Relaxed point defects in Ag2CdGeTe3Se (Cm)

Each is one defect in a periodic cell, named by the atoms that it adds and removes. Nearby atoms may have rearranged, and its site needn't be the most stable one. Unless it was free, the lattice is the bulk crystal's, which may come from another functional.

One Se vacancy (Ag12Cd6Ge6Se5Te18, charge +2), relaxed in r2SCAN+rVV10:
47
Lattice="-4.2892 -8.8463 6.2321 4.2892 -8.8463 -6.2321 8.7866 -4.4231 6.2556" pbc="T T T"
Ge 2.135 -8.855 -3.069
Te 6.313 -11.239 -1.551
Te 1.867 -10.947 -1.567
Te 1.907 -6.75 -1.579
Ag 4.017 -11.191 0.048
Ag 8.514 -10.899 0.028
Ag 4.452 -15.338 0.097
Ag 4.037 -6.499 0.057
Te 4.613 -8.856 1.35
Te 8.988 -13.22 1.44
Te 4.713 -17.68 1.46
Te 0.228 -13.436 1.526
Se -0.093 -8.818 1.495
Te 0.279 -4.217 1.512
Se 4.265 -13.262 1.597
Se 8.623 -8.816 1.577
Se 4.315 -4.437 1.614
Ge -2.013 -8.856 2.947
Cd 2.216 -8.822 2.913
Ge 6.8 -17.716 3.013
Cd 6.569 -13.286 2.979
Ge 6.666 -8.845 2.973
Ge 2.401 -4.409 3.049
Ge 2.359 -13.293 3.06
Cd 2.94 -17.7 3.592
Te 2.312 -11.159 4.536
Te -1.82 -10.89 4.549
Te 6.613 -10.93 4.548
Te -1.907 -6.807 4.541
Te 6.459 -19.775 4.602
Te 6.577 -15.626 4.583
Te 6.478 -6.805 4.588
Te 2.264 -6.516 4.56
Te 2.035 -15.311 4.695
Ag 8.903 -6.979 5.64
Ag 8.854 -19.601 5.733
Ag 4.311 -15.641 6.156
Ag 4.443 -10.992 6.249
Ag 4.338 -6.726 6.346
Ag 0.262 -11.207 6.359
Ag 8.524 -15.51 6.502
Ag 8.551 -10.979 6.475
Te 4.676 -13.328 7.654
Se 4.419 -8.881 7.799
Cd 6.577 -17.676 9.282
Cd 2.348 -13.292 9.262
Cd 6.655 -8.845 9.283

One Se vacancy (Ag12Cd6Ge6Se5Te18, charge -2), relaxed in r2SCAN+rVV10:
47
Lattice="-4.2892 -8.8463 6.2321 4.2892 -8.8463 -6.2321 8.7866 -4.4231 6.2556" pbc="T T T"
Ge 2.606 -8.869 -3.652
Te 2.101 -10.839 -1.752
Te 2.118 -6.881 -1.75
Te 6.453 -11.17 -1.64
Ag 4.213 -15.315 -0.08
Ag 8.714 -10.942 -0.065
Ag 4.157 -11.173 0.014
Ag 4.173 -6.49 0.01
Ag -0.03 -11.076 0.059
Ag -0.113 -16.331 0.511
Ag -0.156 -1.36 0.575
Te 0.213 -13.543 1.342
Te 0.206 -4.163 1.332
Te 8.941 -13.277 1.404
Te 4.617 -8.827 1.422
Se -0.091 -8.85 1.489
Se 4.31 -13.278 1.58
Se 8.663 -8.9 1.611
Se 4.304 -4.387 1.591
Ge 2.312 -13.31 2.934
Cd 2.191 -8.845 2.908
Ge 2.297 -4.369 2.941
Ge 6.795 -17.741 3.037
Cd 6.66 -13.264 3.034
Ge -2.03 -8.862 3.013
Cd -2.12 -13.291 3.118
Ge 6.719 -8.806 3.076
Cd -2.119 -4.415 3.095
Cd 6.559 -4.431 3.137
Cd 2.669 -17.673 3.186
Te 2.158 -11.216 4.512
Te 2.173 -6.47 4.507
Te 6.587 -15.622 4.588
Te 2.18 -15.337 4.613
Te 6.552 -10.937 4.62
Te -2.328 -6.814 4.637
Te 6.781 -19.793 4.735
Te -2.362 -10.89 4.655
Te 6.774 -6.739 4.761
Ag -0.093 -11.201 6.135
Ag 4.391 -6.742 6.134
Ag 4.31 -10.944 6.245
Ag 4.39 -15.66 6.281
Ag 8.758 -11.057 6.284
Te 0.432 -8.845 7.567
Te 4.609 -13.285 7.696
Se 4.41 -8.823 7.773

One Te vacancy (Ag12Cd6Ge6Se6Te17, charge +2), relaxed in r2SCAN+rVV10:
47
Lattice="-4.2892 -8.8463 6.2321 4.2892 -8.8463 -6.2321 8.7866 -4.4231 6.2556" pbc="T T T"
Se 4.312 -8.966 -4.629
Te 6.457 -11.18 -1.571
Te 1.976 -10.833 -1.537
Ag 4.191 -11.268 -0.053
Ag 8.645 -11.064 0.019
Ag 4.196 -15.315 0.097
Ag 4.795 -6.472 0.639
Te 8.992 -13.444 1.318
Te 0.36 -13.328 1.315
Te 4.679 -17.663 1.429
Te 4.645 -8.986 1.477
Se 8.633 -8.898 1.489
Te 0.297 -4.249 1.47
Se 4.302 -13.241 1.634
Se -0.038 -8.868 1.6
Se 4.304 -4.226 1.644
Ge 11.074 -13.597 2.787
Ge 6.742 -17.727 3.041
Cd 6.639 -13.354 2.996
Ge 2.356 -13.211 3.046
Ge 6.769 -8.892 3.028
Ge -2.005 -8.761 2.998
Cd 2.39 -17.71 3.083
Cd 2.265 -8.819 3.063
Cd -2.059 -4.368 3.074
Ge 2.375 -4.375 3.071
Te 1.889 -15.323 4.518
Te 6.566 -19.783 4.625
Te 6.39 -15.66 4.6
Te 2.338 -11.175 4.646
Te 6.832 -10.989 4.561
Te -2.09 -10.831 4.574
Te 6.516 -6.815 4.557
Te -2.189 -6.735 4.609
Te 2.093 -6.45 4.607
Ag 4.242 -7.022 6.14
Ag 8.708 -6.478 6.082
Ag 4.055 -15.636 6.162
Ag 0.088 -11.094 6.176
Ag 4.603 -10.945 6.213
Ag 8.673 -20.184 6.296
Ag 8.454 -15.391 6.333
Ag 8.49 -11.043 6.682
Te 4.723 -13.32 7.622
Se 4.428 -8.9 7.883
Cd 6.688 -17.026 8.696
Cd 2.374 -13.255 9.238

One Te vacancy (Ag12Cd6Ge6Se6Te17, charge -2), loosely relaxed in r2SCAN+rVV10:
47
Lattice="-4.2892 -8.8463 6.2321 4.2892 -8.8463 -6.2321 8.7866 -4.4231 6.2556" pbc="T T T"
Se 3.862 -8.835 -4.782
Cd 5.64 -8.829 -2.9
Te 6.76 -11.041 -1.792
Te 2.269 -10.876 -1.571
Te 2.243 -6.805 -1.59
Ag 4.189 -15.034 -0.236
Ag 4.644 -11.192 -0.06
Ag 4.627 -6.525 -0.128
Ag 8.842 -10.864 0.021
Te 8.78 -13.236 1.432
Te 4.607 -8.838 1.431
Te 0.207 -13.208 1.513
Se 4.282 -13.226 1.548
Se -0.085 -8.822 1.546
Se 4.418 -4.478 1.483
Te 0.302 -4.493 1.567
Se 8.661 -8.853 1.669
Ge 6.418 -17.625 2.54
Ge 10.809 -13.28 3.05
Cd 2.197 -8.866 2.951
Ge -1.999 -8.845 3.014
Ge 6.675 -8.843 3.038
Cd 6.462 -13.336 3.111
Ge 2.357 -13.199 3.122
Cd -2.064 -4.447 3.121
Ge 2.503 -4.578 3.154
Te 6.577 -19.638 4.4
Te 6.698 -15.724 4.497
Te 2.537 -15.504 4.456
Te 6.538 -6.726 4.536
Te 6.549 -10.911 4.611
Te 2.297 -11.009 4.714
Te -2.289 -10.867 4.658
Te -2.313 -6.851 4.667
Te 2.217 -6.818 4.805
Ag -0.046 -11.57 5.893
Ag 8.777 -15.353 6.239
Ag 8.751 -11.126 6.217
Ag 8.483 -19.874 6.33
Ag 4.628 -15.688 6.275
Ag 4.428 -10.855 6.424
Ag 4.457 -6.809 6.352
Ag 8.557 -6.678 6.386
Te 4.746 -13.293 7.641
Se 4.496 -8.812 7.96
Cd 2.352 -13.174 9.205
Cd 6.642 -17.677 9.355

One Te vacancy (Ag12Cd6Ge6Se6Te17, charge +1, atomic moments summing to 0.7 μB), relaxed in r2SCAN+rVV10:
47
Lattice="-4.2892 -8.8463 6.2321 4.2892 -8.8463 -6.2321 8.7866 -4.4231 6.2556" pbc="T T T"
Se 4.245 -9.011 -4.621
Cd 2.215 -13.162 -3.152
Ge 2.307 -8.642 -3.168
Te 6.461 -11.172 -1.579
Te 1.996 -10.796 -1.621
Ag 4.149 -11.298 -0.098
Ag 4.206 -15.321 0.08
Ag 8.624 -11.134 0.069
Ag -0.286 -6.659 0.416
Ag 4.786 -6.488 0.628
Te 0.361 -13.36 1.299
Te 4.651 -17.673 1.439
Te 9.061 -13.458 1.393
Te 4.66 -9.019 1.455
Se 8.637 -8.909 1.478
Te 0.301 -4.279 1.462
Se 4.306 -13.249 1.634
Se -0.038 -8.913 1.582
Se 4.308 -4.24 1.65
Cd 6.695 -13.351 2.931
Cd 2.266 -17.73 2.986
Ge 6.719 -17.733 3.048
Ge 2.352 -13.232 3.032
Ge 6.774 -8.883 3.025
Ge -1.997 -8.778 2.997
Cd 2.276 -8.829 3.031
Ge 2.368 -4.373 3.079
Te 1.905 -15.341 4.515
Te 6.403 -15.647 4.586
Te 2.337 -11.185 4.628
Te 6.827 -10.992 4.553
Te -2.1 -10.861 4.56
Te 6.506 -6.811 4.568
Te -2.191 -6.733 4.582
Te 2.11 -6.472 4.592
Te 6.558 -19.771 4.668
Ag 8.696 -6.497 6.098
Ag 4.073 -15.645 6.153
Ag 0.088 -11.101 6.167
Ag 4.602 -10.958 6.214
Ag 4.253 -6.969 6.185
Ag 8.689 -20.241 6.314
Ag 8.53 -15.417 6.261
Te 4.711 -13.327 7.637
Se 4.402 -8.909 7.879
Cd 6.708 -17.071 8.693
Cd 2.368 -13.236 9.275

One Te vacancy (Ag12Cd6Ge6Se6Te17, charge -1, atomic moments summing to 0.6 μB), loosely relaxed in r2SCAN+rVV10:
47
Lattice="-4.2892 -8.8463 6.2321 4.2892 -8.8463 -6.2321 8.7866 -4.4231 6.2556" pbc="T T T"
Se 3.964 -8.841 -4.707
Cd 5.781 -8.849 -2.851
Te 6.68 -11.163 -1.681
Te 2.243 -10.905 -1.586
Te 2.223 -6.791 -1.598
Ag 4.224 -14.879 -0.393
Ag 4.511 -11.215 0.011
Ag 0 -10.886 0.002
Ag 8.841 -10.904 0.036
Ag 4.503 -6.523 -0.023
Te 8.84 -13.251 1.452
Te 0.2 -13.214 1.458
Te 4.611 -8.86 1.459
Te 0.245 -4.479 1.465
Se 4.305 -13.287 1.598
Se 8.662 -8.852 1.621
Se -0.038 -8.823 1.601
Se 4.382 -4.439 1.562
Ge 6.391 -17.632 2.601
Ge 2.329 -13.262 3.029
Cd 2.227 -8.86 3.049
Ge 6.709 -8.855 3.034
Ge -1.987 -8.842 3.01
Ge 2.398 -4.473 3.004
Cd 6.532 -13.336 3.141
Ge 10.87 -13.282 3.068
Te 6.595 -19.639 4.449
Te 6.707 -15.73 4.532
Te 6.537 -6.749 4.545
Te 2.432 -15.41 4.576
Te 2.33 -11.158 4.649
Te -2.265 -10.878 4.634
Te 6.556 -10.914 4.618
Te -2.298 -6.828 4.637
Te 2.28 -6.569 4.655
Ag -0.028 -11.684 5.818
Ag 8.748 -11.198 6.215
Ag 8.533 -19.938 6.338
Ag 4.611 -15.655 6.273
Ag 4.429 -6.79 6.332
Ag 8.59 -6.596 6.344
Ag 4.431 -10.87 6.404
Te 4.743 -13.282 7.654
Se 4.429 -8.808 7.918
Cd 6.632 -17.685 9.323
Cd 2.384 -13.183 9.273
Cd 6.667 -8.863 9.325

One Ag vacancy (Ag11Cd6Ge6Se6Te18, charge -1), relaxed in r2SCAN+rVV10:
47
Lattice="-4.2892 -8.8463 6.2321 4.2892 -8.8463 -6.2321 8.7866 -4.4231 6.2556" pbc="T T T"
Se 4.164 -8.648 -4.768
Ge 2.339 -8.884 -3.247
Te 6.54 -11.156 -1.654
Te 2.134 -6.787 -1.685
Te 2.09 -10.925 -1.614
Ag 4.13 -15.317 -0.072
Ag 8.815 -10.953 -0.13
Ag 4.306 -11.184 -0.013
Ag 4.278 -6.482 0.007
Ag -0.054 -2.011 0.091
Ag -0.106 -11.097 0.181
Te 0.37 -13.549 1.285
Te 4.6 -17.652 1.414
Te 9.001 -13.248 1.446
Te 4.648 -8.831 1.431
Te 0.22 -4.409 1.468
Se 4.318 -13.269 1.583
Se -0.075 -8.868 1.571
Se 8.67 -8.899 1.562
Se 4.306 -4.407 1.626
Cd 2.135 -17.652 2.924
Ge 6.675 -17.706 3.04
Ge 2.34 -13.265 2.975
Cd 6.623 -13.242 3.018
Ge -2.007 -8.841 3.044
Cd 2.245 -8.837 2.998
Ge 6.747 -8.822 3.022
Ge 2.34 -4.404 3.027
Te -2.181 -10.996 4.524
Te 6.6 -15.6 4.591
Te 2.227 -15.32 4.592
Te 2.178 -11.205 4.576
Te 6.537 -10.885 4.618
Te 6.576 -6.751 4.614
Te 2.143 -6.476 4.606
Te 6.872 -19.664 4.719
Te -2.409 -6.882 4.701
Ag 4.391 -15.635 6.254
Ag -0.053 -11.172 6.254
Ag 8.722 -11.179 6.267
Ag 4.316 -10.941 6.297
Ag 4.327 -6.74 6.252
Te 4.693 -13.293 7.689
Se 4.339 -8.826 7.839
Cd 6.784 -17.738 9.119
Cd 2.327 -13.151 9.348
Cd 6.63 -8.947 9.373

One Cd vacancy (Ag12Cd5Ge6Se6Te18, charge -2), relaxed in r2SCAN+rVV10:
47
Lattice="-4.2892 -8.8463 6.2321 4.2892 -8.8463 -6.2321 8.7866 -4.4231 6.2556" pbc="T T T"
Se 4.29 -8.849 -4.472
Ge 2.272 -8.845 -3.287
Te 6.53 -10.998 -1.935
Te 2.153 -10.878 -1.624
Te 2.142 -6.796 -1.644
Ag 4.486 -11.183 -0.12
Ag 8.523 -10.926 -0.08
Ag 4.453 -6.478 -0.115
Ag 4.273 -15.445 0.155
Te 0.276 -13.263 1.445
Te 8.917 -13.23 1.42
Te 4.623 -8.831 1.403
Te 0.315 -4.423 1.432
Se 4.249 -13.205 1.559
Se -0.06 -8.842 1.602
Se 8.648 -8.847 1.568
Se 4.294 -4.46 1.567
Te 4.546 -17.694 1.664
Ge 6.744 -17.691 2.976
Cd 6.534 -13.301 2.994
Ge -2.001 -8.845 3.043
Cd 2.275 -8.841 3.038
Ge 6.706 -8.843 3.002
Cd -2.034 -4.406 3.049
Ge 2.353 -13.299 3.087
Ge 2.384 -4.391 3.083
Te 2.226 -15.525 4.323
Te 6.606 -19.735 4.629
Te 6.556 -15.641 4.611
Te 2.159 -11.187 4.634
Te -2.178 -10.911 4.633
Te 6.547 -10.915 4.591
Te -2.158 -6.783 4.635
Te 6.591 -6.766 4.589
Te 2.155 -6.498 4.635
Ag 4.206 -15.605 6.18
Ag 4.363 -6.754 6.244
Ag 8.709 -15.355 6.269
Ag 8.715 -11.182 6.267
Ag 4.338 -10.933 6.281
Ag 8.693 -20.122 6.376
Ag -0.021 -11.085 6.366
Ag 8.669 -6.415 6.376
Te 4.713 -13.301 7.663
Se 4.46 -8.834 7.843
Cd 2.298 -13.22 9.233
Cd 6.673 -17.694 9.271

One Cd vacancy (Ag12Cd5Ge6Se6Te18, charge -1, atomic moments summing to 0.7 μB), relaxed in r2SCAN+rVV10:
47
Lattice="-4.2892 -8.8463 6.2321 4.2892 -8.8463 -6.2321 8.7866 -4.4231 6.2556" pbc="T T T"
Se 4.294 -8.855 -4.469
Ge 2.28 -8.837 -3.282
Te 6.539 -10.987 -1.952
Te 2.183 -10.896 -1.621
Te 2.172 -6.777 -1.645
Ag 4.514 -11.165 -0.115
Ag 8.516 -10.932 -0.073
Ag 4.475 -6.481 -0.114
Ag 4.264 -15.457 0.145
Te 0.276 -13.279 1.438
Te 8.925 -13.247 1.428
Te 4.63 -8.823 1.418
Te 0.292 -4.415 1.438
Se 4.248 -13.214 1.545
Se -0.06 -8.833 1.602
Se 8.637 -8.838 1.554
Se 4.281 -4.453 1.564
Te 4.489 -17.69 1.687
Ge 6.698 -17.688 2.99
Cd 6.531 -13.273 2.985
Ge -2.007 -8.848 3.041
Cd 2.266 -8.844 3.043
Ge 6.714 -8.836 3.012
Cd -2.065 -4.426 3.038
Ge 2.355 -13.295 3.07
Ge 2.366 -4.409 3.075
Te 2.249 -15.546 4.309
Te 6.582 -19.753 4.636
Te 6.585 -15.61 4.619
Te 2.166 -11.196 4.639
Te -2.171 -10.912 4.633
Te 6.571 -10.908 4.602
Te -2.177 -6.785 4.637
Te 6.586 -6.764 4.602
Te 2.153 -6.5 4.645
Ag 4.236 -15.588 6.163
Ag 4.36 -6.772 6.248
Ag 8.742 -15.356 6.279
Ag 8.745 -11.175 6.265
Ag 4.352 -10.927 6.272
Ag 8.681 -20.14 6.371
Ag -0.012 -11.08 6.362
Ag 8.681 -6.413 6.361
Te 4.705 -13.291 7.669
Se 4.41 -8.842 7.86
Cd 2.29 -13.241 9.229
Cd 6.661 -17.675 9.256

One Ge vacancy (Ag12Cd6Ge5Se6Te18, charge -4), loosely relaxed in r2SCAN+rVV10:
47
Lattice="-4.2892 -8.8463 6.2321 4.2892 -8.8463 -6.2321 8.7866 -4.4231 6.2556" pbc="T T T"
Se 4.124 -8.821 -4.573
Cd 2.187 -13.124 -3.024
Cd 2.181 -4.579 -3.004
Te 2.206 -10.717 -1.814
Te 2.201 -6.999 -1.814
Te 6.489 -11.17 -1.646
Ag 0.115 -10.996 -0.142
Ag 0.121 -6.687 -0.127
Ag 4.269 -15.353 0.001
Ag 4.152 -11.236 -0.048
Ag 4.137 -6.456 -0.036
Ag -0.046 -15.653 0.124
Ag -0.081 -2.006 0.138
Ag 8.548 -11.101 0.174
Se -0.085 -8.844 1.431
Te 4.645 -8.844 1.354
Te 4.631 -17.688 1.472
Te 0.224 -13.236 1.471
Te 0.247 -4.425 1.46
Se 4.303 -13.269 1.61
Te 9.183 -13.293 1.605
Se 8.676 -8.872 1.631
Se 4.317 -4.414 1.62
Cd 2.083 -17.685 2.845
Cd 6.751 -13.266 2.832
Cd 2.214 -8.838 2.854
Ge 2.335 -13.296 3.007
Ge -1.955 -8.856 2.978
Ge 6.704 -8.835 3.034
Ge 2.334 -4.389 3.026
Ge 6.742 -17.705 3.052
Te 2.195 -11.17 4.549
Te 2.2 -6.528 4.543
Te 6.583 -15.601 4.586
Te 2.196 -15.341 4.613
Te -2.211 -10.91 4.576
Te 6.588 -10.941 4.591
Te -2.189 -6.79 4.563
Te 6.531 -19.726 4.718
Te 6.528 -6.78 4.689
Ag -0.032 -11.173 6.239
Ag 4.361 -10.912 6.246
Ag 4.37 -15.646 6.268
Ag 4.27 -6.62 6.364
Te 4.664 -13.272 7.705
Se 4.386 -8.835 7.838
Cd 2.309 -13.244 9.375

One Ge vacancy (Ag12Cd6Ge5Se6Te18, charge -3, atomic moments summing to 0.7 μB), relaxed in r2SCAN+rVV10:
47
Lattice="-4.2892 -8.8463 6.2321 4.2892 -8.8463 -6.2321 8.7866 -4.4231 6.2556" pbc="T T T"
Se 4.128 -8.829 -4.521
Cd 2.191 -13.077 -3.105
Cd 2.187 -4.614 -3.082
Te 2.17 -10.673 -1.753
Te 2.196 -7.032 -1.751
Te 6.489 -11.18 -1.665
Ag 4.254 -15.371 -0.002
Ag 4.188 -11.202 -0.044
Ag 4.198 -6.469 -0.035
Ag -0.037 -15.699 0.119
Ag -0.071 -1.968 0.123
Ag 8.542 -11.131 0.167
Te 0.248 -13.262 1.429
Te 4.657 -8.837 1.379
Te 0.26 -4.405 1.414
Te 4.654 -17.7 1.456
Se -0.106 -8.831 1.481
Se 4.294 -13.263 1.576
Se 8.671 -8.899 1.627
Se 4.313 -4.418 1.604
Te 9.199 -13.296 1.652
Cd 2.126 -17.683 2.842
Cd 6.731 -13.27 2.813
Cd 2.221 -8.84 2.881
Ge 2.351 -13.285 3.005
Ge -1.992 -8.848 2.989
Ge 2.341 -4.403 3.016
Ge 6.74 -17.71 3.064
Ge 6.711 -8.835 3.052
Te -2.197 -6.748 4.54
Te 2.188 -6.522 4.546
Te 6.572 -15.595 4.578
Te 2.221 -15.341 4.595
Te 2.202 -11.173 4.555
Te 6.571 -10.953 4.583
Te -2.207 -10.935 4.56
Te 6.532 -19.738 4.722
Te 6.527 -6.78 4.701
Ag 8.86 -11.12 6.143
Ag 8.841 -15.395 6.164
Ag -0.031 -11.177 6.227
Ag 4.384 -15.657 6.282
Ag 4.366 -10.902 6.263
Ag 4.258 -6.59 6.365
Te 4.649 -13.274 7.702
Se 4.38 -8.81 7.836
Cd 2.3 -13.251 9.372

One interstitial Se atom (Ag12Cd6Ge6Se7Te18, charge -2), loosely relaxed in r2SCAN+rVV10:
49
Lattice="-4.2892 -8.8463 6.2321 4.2892 -8.8463 -6.2321 8.7866 -4.4231 6.2556" pbc="T T T"
Se 4.232 -8.917 -4.586
Ge 2.278 -8.86 -3.163
Cd 6.494 -8.88 -3.076
Te 2.196 -6.736 -1.665
Te 6.627 -11.31 -1.58
Te 2.217 -10.967 -1.627
Ag 9.228 -11.362 -0.639
Ag 4.386 -11.12 0.069
Ag -0.008 -15.598 0.246
Ag 4.259 -15.341 0.15
Ag 4.185 -6.642 0.237
Ag 8.19 -15.234 0.4
Se 8.953 -9.329 1.034
Te 0.032 -4.468 1.343
Te 0.348 -13.168 1.383
Te 4.528 -17.739 1.493
Te 4.935 -8.873 1.544
Se 3.948 -4.377 1.529
Te 8.919 -12.99 1.645
Se 4.339 -13.226 1.653
Se 0.289 -8.867 1.671
Ge 2.374 -13.27 3.035
Ge -1.74 -8.863 2.975
Ge 7.265 -8.632 3.032
Ge 2.045 -4.453 2.983
Ge 6.66 -17.728 3.052
Cd 2.631 -8.908 3.091
Cd 6.552 -13.175 3.267
Cd 5.681 -4.595 3.507
Te 7.209 -19.995 4.174
Te -2.353 -10.986 4.444
Te 6.539 -15.649 4.624
Te 2.038 -15.311 4.61
Te -2.121 -6.836 4.619
Te 2.09 -6.522 4.577
Te 2.17 -11.239 4.675
Te 6.553 -10.803 4.665
Te 6.112 -6.891 4.992
Ag 4.199 -15.918 6.107
Ag -0.21 -11.12 6.13
Ag 8.739 -15.211 6.192
Ag 8.725 -11.354 6.189
Ag 8.493 -6.499 6.216
Ag 4.327 -10.809 6.306
Te 5.299 -13.236 7.241
Se 4.23 -8.692 7.781
Se 3.558 -14.563 8.533
Cd 6.588 -17.751 8.975
Cd 6.494 -8.913 9.236

One interstitial Te atom (Ag12Cd6Ge6Se6Te19, charge -2), loosely relaxed in r2SCAN+rVV10:
49
Lattice="-4.2892 -8.8463 6.2321 4.2892 -8.8463 -6.2321 8.7866 -4.4231 6.2556" pbc="T T T"
Se 4.024 -8.655 -4.76
Cd 6.063 -8.609 -3.097
Te 6.783 -10.899 -1.806
Te 2.242 -10.842 -1.656
Te 2.017 -6.736 -1.604
Te 6.09 -13.702 -1.251
Ag 0.31 -15.422 -0.171
Ag 4.566 -11.235 -0.19
Ag 0.034 -10.926 -0.005
Ag 8.733 -10.785 0.081
Ag 4.206 -6.453 0.063
Ag 4.266 -15.692 0.645
Te 0.302 -4.224 1.242
Te 4.689 -8.897 1.293
Te 8.839 -13.244 1.382
Se -0.14 -8.741 1.434
Te 0.215 -13.229 1.489
Se 4.125 -13.268 1.581
Se 4.259 -4.315 1.552
Se 8.671 -8.751 1.68
Te 4.488 -18.029 1.945
Ge 2.316 -5.563 2.455
Cd 2.254 -8.368 2.655
Cd 6.441 -13.282 2.944
Ge 10.917 -13.188 3
Ge -2.009 -8.776 2.966
Ge 6.652 -8.795 2.997
Cd -2.118 -13.207 3.089
Ge 2.268 -13.152 3.14
Cd -1.806 -4.406 3.077
Ge 6.764 -17.738 3.176
Te 2.117 -10.928 4.422
Te 6.378 -10.893 4.514
Te 6.389 -6.699 4.524
Te 6.598 -15.583 4.646
Te -2.219 -10.801 4.596
Te -1.722 -6.783 4.613
Te 2.164 -15.208 4.688
Te 6.729 -19.802 4.766
Te 2.276 -7.755 5.357
Ag 8.545 -6.276 6.131
Ag 0.01 -11.093 6.164
Ag 8.486 -10.991 6.204
Ag 4.162 -10.833 6.23
Ag 4.367 -15.558 6.277
Ag 4.607 -6.953 6.634
Te 4.65 -13.174 7.656
Se 4.538 -9.056 8.16
Cd 2.228 -13.172 9.19

One interstitial Te atom (Ag12Cd6Ge6Se6Te19, charge -1, atomic moments summing to 0.7 μB), loosely relaxed in r2SCAN+rVV10:
49
Lattice="-4.2892 -8.8463 6.2321 4.2892 -8.8463 -6.2321 8.7866 -4.4231 6.2556" pbc="T T T"
Se 4.135 -8.725 -4.722
Ge 2.256 -8.762 -3.198
Te 2.205 -10.861 -1.64
Te 2.052 -6.721 -1.583
Te 6.604 -10.773 -1.514
Te 6.372 -13.665 -1.292
Ag 0.114 -15.483 -0.086
Ag 4.359 -11.224 0.037
Ag 4.286 -6.412 -0.012
Ag 8.707 -10.751 0.205
Ag 4.285 -15.652 0.327
Te 4.64 -8.802 1.347
Te 0.293 -4.162 1.272
Se -0.189 -8.709 1.428
Te 0.231 -13.216 1.463
Te 8.965 -13.225 1.457
Se 4.237 -4.306 1.512
Se 4.2 -13.34 1.577
Te 4.568 -18.004 1.686
Se 8.665 -8.694 1.755
Ge 2.299 -5.577 2.387
Cd 2.171 -8.449 2.688
Cd 2.062 -17.53 2.954
Cd 6.52 -13.274 2.953
Ge 6.626 -8.783 3.031
Cd -1.856 -4.375 3.04
Cd -2.079 -13.195 3.112
Ge 2.305 -13.216 3.079
Ge 6.714 -17.741 3.182
Te 2.195 -11.001 4.368
Te 6.417 -10.898 4.524
Te 6.572 -15.59 4.636
Te 2.205 -15.285 4.601
Te -2.251 -10.779 4.601
Te -1.929 -6.734 4.603
Te 6.293 -6.695 4.557
Te 6.585 -19.8 4.754
Te 2.385 -7.669 5.364
Ag 0.028 -11.206 6.004
Ag 8.484 -6.272 6.075
Ag 4.209 -10.912 6.215
Ag 8.522 -10.93 6.226
Ag 4.351 -15.565 6.277
Ag 8.781 -15.322 6.26
Ag 4.697 -6.963 6.815
Te 4.601 -13.207 7.693
Se 4.471 -9.132 8.165
Cd 2.164 -13.183 9.203
Ge 6.737 -13.186 9.223

One interstitial Ag atom (Ag13Cd6Ge6Se6Te18, charge +1), loosely relaxed in r2SCAN+rVV10:
49
Lattice="-4.2892 -8.8463 6.2321 4.2892 -8.8463 -6.2321 8.7866 -4.4231 6.2556" pbc="T T T"
Se 4.252 -8.841 -4.62
Ge 2.286 -8.856 -3.214
Te 2.129 -6.781 -1.666
Te 6.489 -11.2 -1.634
Te 2.156 -10.92 -1.644
Ag 4.287 -11.194 0.036
Ag 4.26 -6.551 0.005
Ag 4.28 -15.337 0.074
Ag 8.611 -10.939 0.07
Te 4.656 -17.68 1.445
Te 9.003 -13.277 1.444
Te 0.301 -13.214 1.423
Te 4.688 -8.852 1.416
Te 0.273 -4.475 1.418
Se 0.097 -8.85 1.5
Se 4.204 -4.427 1.502
Se 4.315 -13.255 1.608
Se 8.675 -8.838 1.596
Ge -1.813 -8.841 2.927
Cd 6.397 -4.439 2.935
Cd 2.292 -17.683 3.037
Ge 6.736 -17.69 3.034
Ge 2.377 -13.275 3.031
Cd 6.629 -13.275 3.032
Cd 2.352 -8.854 3.019
Ge 6.744 -8.871 3.029
Ge 2.333 -4.424 3.039
Te 6.53 -19.778 4.612
Te 6.519 -15.634 4.611
Te 2.193 -15.33 4.609
Te 2.167 -11.203 4.592
Te -2.138 -10.898 4.551
Te 6.511 -10.919 4.616
Te -2.098 -6.78 4.557
Te 6.514 -6.787 4.606
Te 2.171 -6.501 4.594
Ag 8.696 -15.347 6.199
Ag 8.691 -11.2 6.202
Ag 8.709 -19.966 6.335
Ag 4.322 -15.579 6.3
Ag -0.027 -11.134 6.266
Ag 4.29 -10.95 6.282
Ag 4.3 -6.757 6.287
Ag 8.676 -6.563 6.346
Te 4.77 -13.255 7.703
Se 4.37 -8.852 7.825
Cd 6.692 -17.717 9.226
Cd 6.67 -8.816 9.234
Ag 4.458 -13.263 10.773

One interstitial Cd atom (Ag12Cd7Ge6Se6Te18, charge +2), relaxed in r2SCAN+rVV10:
49
Lattice="-4.2892 -8.8463 6.2321 4.2892 -8.8463 -6.2321 8.7866 -4.4231 6.2556" pbc="T T T"
Se 4.269 -8.842 -4.63
Ge 2.28 -8.863 -3.228
Te 2.147 -6.787 -1.69
Te 6.506 -11.195 -1.637
Te 2.191 -10.914 -1.646
Ag 4.317 -11.192 0.038
Ag 4.27 -6.577 -0.016
Ag -0.058 -15.517 0.091
Ag 4.298 -15.33 0.1
Ag 8.603 -10.945 0.105
Te 8.994 -13.291 1.442
Te 0.303 -13.189 1.418
Te 4.701 -8.851 1.419
Te 0.234 -4.509 1.416
Se 4.121 -4.434 1.443
Te 4.661 -17.677 1.456
Se 0.155 -8.853 1.467
Se 4.32 -13.244 1.612
Se 8.682 -8.822 1.588
Ge -1.729 -8.834 2.889
Ge 6.746 -17.677 3.025
Ge 2.383 -13.28 3.029
Cd 6.621 -13.272 3.044
Cd 2.385 -8.855 3.035
Ge 6.756 -8.881 3.017
Ge 2.296 -4.417 3.034
Cd 6.217 -4.438 2.95
Cd 2.312 -17.67 3.055
Te -2.114 -10.885 4.536
Te 6.522 -19.789 4.621
Te 6.516 -15.638 4.62
Te 2.209 -15.322 4.619
Te 2.157 -11.209 4.589
Te 6.5 -10.912 4.626
Te -2.061 -6.793 4.558
Te 6.504 -6.777 4.609
Te 2.162 -6.495 4.589
Ag 8.717 -15.339 6.153
Ag 8.705 -11.214 6.156
Ag 4.327 -15.539 6.325
Ag -0.018 -11.111 6.269
Ag 4.27 -10.993 6.292
Ag 4.276 -6.764 6.299
Ag 8.678 -6.59 6.363
Te 4.776 -13.249 7.778
Se 4.365 -8.872 7.812
Cd 6.693 -17.734 9.206
Cd 6.64 -8.803 9.236
Cd 4.41 -13.264 10.829
